Relaxed structures: I41/amd Sn(100) on I-42d ZnGeAs2(101)

4 cells of Sn(100) on 2 of ZnGeAs2(101), with [010] along [010]; the film is strained by −1.8% and −3.1% in the plane and +1.9% along its normal. The learned potential PET-MAD placed the film on the substrate, for up to three pairs of terminations. DFT then relaxed up to 6 Å on each side of the interface, with the rest of the substrate held and the rest of the film rigid, and the same atoms of each slab alone.

The interface (As40Ge20Sn32Zn20), relaxed in r2SCAN+rVV10:
112
Lattice="5.655 0 0 0 12.5163 0 0 0 50.4" pbc="T T F"
As 1.782 1.781 7.07
Zn 0.07 0.329 7.588
Zn 0.447 3.404 8.299
As 1.59 5.558 8.435
As 4.089 11.472 8.524
Ge 2.817 0.983 9.125
As 1.464 9.242 9.537
Ge 0.309 7.188 9.633
As 4.263 2.873 9.795
Ge 2.864 4.763 10.376
Ge 5.639 11.012 10.39
As 1.414 0.39 11.056
As 4.168 6.7 11.106
Zn 2.746 8.642 11.605
Zn 0.025 2.287 11.684
As 1.433 4.185 12.293
As 4.24 10.441 12.307
Zn 0 6.064 12.931
Zn 2.828 12.322 12.931
As 4.241 1.691 13.565
As 1.414 7.95 13.565
Ge 2.828 3.574 14.192
Ge 0 9.832 14.192
As 4.238 5.458 14.823
As 1.41 11.716 14.823
Ge 0 1.083 15.454
Ge 2.828 7.342 15.454
As 1.414 2.966 16.081
As 4.241 9.224 16.081
Zn 0 4.851 16.715
Zn 2.828 11.109 16.715
As 4.245 0.477 17.345
As 1.417 6.735 17.345
Zn 2.828 2.361 17.976
Zn 0 8.619 17.976
As 4.241 4.247 18.61
As 1.414 10.505 18.61
Ge 2.828 6.129 19.237
Ge 0 12.387 19.237
As 1.41 1.754 19.868
As 4.238 8.013 19.868
Ge 0 3.638 20.498
Ge 2.828 9.897 20.498
As 1.414 5.521 21.126
As 4.241 11.779 21.126
Zn 2.828 1.148 21.76
Zn 0 7.406 21.76
As 4.245 3.032 22.39
As 1.417 9.29 22.39
Zn 2.828 4.916 23.021
Zn 0 11.174 23.021
As 1.414 0.543 23.655
As 4.241 6.801 23.655
Ge 0 2.426 24.282
Ge 2.828 8.684 24.282
As 1.41 4.309 24.913
As 4.238 10.568 24.913
Ge 0 6.194 25.543
Ge 2.828 12.452 25.543
As 4.241 1.818 26.171
As 1.414 8.076 26.171
Zn 2.79 3.658 26.817
Zn 0.05 10.012 26.769
As 4.232 5.53 27.412
As 1.416 11.911 27.438
Zn 2.896 7.454 27.994
Zn 5.545 1.205 28.214
As 4.22 9.401 28.585
As 1.435 3.048 28.77
Ge 5.643 4.917 29.304
Ge 2.875 11.326 29.305
As 1.383 6.832 29.801
As 4.304 0.537 30.265
Ge 0.115 8.823 30.356
Ge 2.78 2.418 30.747
As 1.195 10.908 31.038
As 4.335 4.264 31.288
Zn 2.843 6.132 31.524
As 4.199 8.097 32.009
Zn 2.932 10.065 32.463
Sn 1.997 2.366 33.472
Sn 2.005 5.53 34.133
Sn 4.846 1.199 34.205
Sn 4.877 4.26 34.196
Sn 4.936 7.331 34.426
Sn 4.987 10.579 34.379
Sn 2.05 11.938 34.35
Sn 1.934 8.617 34.572
Sn 1.96 5.533 37.1
Sn 4.827 1.187 37.212
Sn 1.993 2.469 37.19
Sn 4.801 4.308 37.311
Sn 4.744 10.581 37.307
Sn 1.96 11.857 37.288
Sn 4.715 7.423 37.366
Sn 1.901 8.694 37.401
Sn 4.792 0.856 40.3
Sn 1.965 2.769 40.3
Sn 4.792 3.985 40.3
Sn 1.965 5.898 40.3
Sn 4.792 7.114 40.3
Sn 1.965 9.027 40.3
Sn 4.792 10.243 40.3
Sn 1.965 12.156 40.3
Sn 4.79 1.199 43.276
Sn 1.962 2.436 43.28
Sn 4.79 4.329 43.276
Sn 1.962 5.565 43.28
Sn 4.79 7.458 43.276
Sn 1.962 8.694 43.28
Sn 4.79 10.587 43.276
Sn 1.962 11.823 43.28

The strained slab of I41/amd Sn(100) alone (Sn32), relaxed in r2SCAN+rVV10:
32
Lattice="5.655 0 0 0 12.5163 0 0 0 22.4" pbc="T T F"
Sn 4.791 1.186 6.747
Sn 1.963 2.448 6.748
Sn 4.791 4.315 6.746
Sn 1.964 5.577 6.748
Sn 4.791 7.444 6.747
Sn 1.964 8.707 6.748
Sn 4.791 10.573 6.746
Sn 1.963 11.836 6.748
Sn 4.792 1.016 9.686
Sn 1.964 2.618 9.686
Sn 4.792 4.146 9.686
Sn 1.964 5.747 9.686
Sn 4.792 7.275 9.686
Sn 1.964 8.876 9.686
Sn 4.792 10.404 9.686
Sn 1.964 12.005 9.686
Sn 4.794 0.859 12.69
Sn 1.968 2.772 12.69
Sn 4.794 3.988 12.69
Sn 1.968 5.901 12.69
Sn 4.794 7.117 12.69
Sn 1.968 9.03 12.69
Sn 4.794 10.246 12.69
Sn 1.968 12.159 12.69
Sn 4.792 1.202 15.666
Sn 1.965 2.439 15.669
Sn 4.792 4.331 15.666
Sn 1.965 5.568 15.669
Sn 4.792 7.46 15.666
Sn 1.965 8.697 15.669
Sn 4.792 10.589 15.666
Sn 1.965 11.826 15.669
